Relaxed structures: GaSb/GaAs0.5625Sb0.4375 on GaAs0.357Sb0.643(001)

Each layer is strained to the substrate's lattice, and an alloy is one quasirandom cell.

Bulk GaSb, strained in its (001) plane (GaSb), relaxed in r2SCAN+rVV10:
{"group": "I-4m2", "cell": {"a": 4.204, "c": 6.251}, "sites": [["Ga", "2a", 0, 0, 0], ["Sb", "2d", 0, 0.5, 0.75]]}

Bulk GaAs0.5625Sb0.4375, strained in its (001) plane (9 As, 16 Ga and 7 Sb atoms), relaxed in r2SCAN+rVV10:
32
Lattice="8.4089 0 0 0 8.4089 0 0 0 11.5242" pbc="T T T"
Ga 0.11 0.108 0.722
Ga 4.079 0 0.827
Ga 0.03 4.109 0.8
Ga 4.186 4.195 0.899
As 2.06 0.031 2.222
Sb 6.332 0.017 2.202
As 2.074 4.177 2.218
As 6.342 4.168 2.216
Ga 2.006 6.302 3.521
Ga 2.09 2.112 3.609
Ga 6.424 6.208 3.625
Ga 6.311 2.18 3.707
As 0.04 2.118 5.013
As 4.157 2.123 5.009
As 0.054 6.287 5.016
Sb 4.173 6.295 5.022
Ga 0.087 0.007 6.359
Ga 0.1 4.195 6.382
Ga 4.111 0.118 6.452
Ga 4.089 4.095 6.476
As 2.068 0.034 7.857
Sb 6.334 0.04 7.875
As 2.063 4.17 7.863
Sb 6.329 4.17 7.878
Ga 2.093 6.292 9.176
Ga 2.006 2.118 9.284
Ga 6.301 6.311 9.365
Ga 6.431 2.104 9.478
As 0.066 2.124 10.836
Sb 4.168 2.114 10.829
Sb 0.047 6.298 10.822
Sb 4.145 6.288 10.829

A superlattice of the two layers (15 As, 48 Ga and 33 Sb atoms), relaxed in r2SCAN:
96
Lattice="8.4089 0 0 0 8.4089 0 0 0 36.0403" pbc="T T T"
Ga 8.404 0.009 0.676
Ga 4.212 0.096 0.737
Ga 0.022 4.197 0.713
Ga 4.182 4.114 0.778
Sb 2.089 0.019 2.277
Sb 6.323 0.02 2.287
Sb 2.086 4.187 2.329
Sb 6.322 4.187 2.29
Ga 2.104 6.321 3.846
Ga 6.306 6.308 3.836
Ga 2.082 2.091 3.886
Ga 6.332 2.104 3.877
Sb 4.209 2.099 5.423
Sb 4.208 6.312 5.416
Sb 8.407 6.312 5.415
Sb 0 2.099 5.465
Ga 4.208 -0.001 6.994
Ga 0.002 4.219 7.002
Ga 4.206 4.208 6.988
Ga 0 8.397 7.008
Sb 2.107 4.209 8.566
Sb 6.306 4.209 8.566
Sb 2.107 8.406 8.567
Sb 6.305 8.406 8.566
Ga 2.103 2.103 10.135
Ga 6.307 2.1 10.131
Ga 2.104 6.307 10.14
Ga 6.307 6.31 10.135
Sb 4.208 2.099 11.706
Sb 8.407 2.098 11.705
Sb 4.209 6.312 11.703
Sb 8.407 6.311 11.707
Ga 0.004 0 13.288
Ga 4.219 4.21 13.262
Ga 8.395 4.204 13.269
Ga 4.203 8.406 13.281
Sb 2.106 4.208 14.804
Sb 6.303 4.208 14.855
Sb 2.108 8.404 14.863
Sb 6.304 8.405 14.854
Ga 2.118 2.133 16.39
Ga 6.294 2.1 16.419
Ga 2.101 6.274 16.408
Ga 6.307 6.308 16.436
Sb 0.015 2.123 17.942
Sb 4.192 2.119 17.993
Sb 0.013 6.286 17.991
Sb 4.19 6.283 17.991
Ga 0.091 0.024 19.489
Ga 4.105 8.403 19.524
Ga 4.211 4.203 19.607
Ga 8.405 4.178 19.575
As 2.081 0.013 20.941
As 2.087 4.191 20.939
Sb 6.319 0.006 20.967
As 6.326 4.186 20.992
Ga 2.092 2.11 22.333
Ga 2.031 6.3 22.274
Ga 6.404 6.213 22.411
Ga 6.311 2.181 22.462
As 0.047 2.118 23.762
As 4.151 2.122 23.765
As 0.062 6.29 23.768
Sb 4.167 6.295 23.815
Ga 0.089 0.008 25.124
Ga 0.101 4.196 25.142
Ga 4.104 0.126 25.229
Ga 4.084 4.087 25.251
As 2.064 0.037 26.635
As 2.059 4.167 26.639
Sb 6.334 0.042 26.651
Sb 6.33 4.166 26.653
Ga 2.092 6.292 27.955
Ga 2.003 2.118 28.066
Ga 6.3 6.31 28.149
Ga 6.431 2.103 28.264
As 0.069 2.122 29.624
Sb 4.161 2.111 29.621
Sb 0.051 6.299 29.611
Sb 4.14 6.289 29.619
Ga 0.116 0.11 31.043
Ga 0.034 4.106 31.116
Ga 4.175 4.194 31.218
Ga 4.068 8.408 31.153
Sb 6.333 0.02 32.511
As 6.343 4.163 32.516
As 2.054 0.031 32.572
As 2.068 4.175 32.565
Ga 6.429 6.203 33.916
Ga 1.992 6.299 33.882
Ga 2.092 2.112 33.979
Ga 6.311 2.184 34.016
Sb 4.203 6.289 35.332
As 0.006 2.123 35.368
As 4.194 2.126 35.362
As 0.013 6.285 35.367
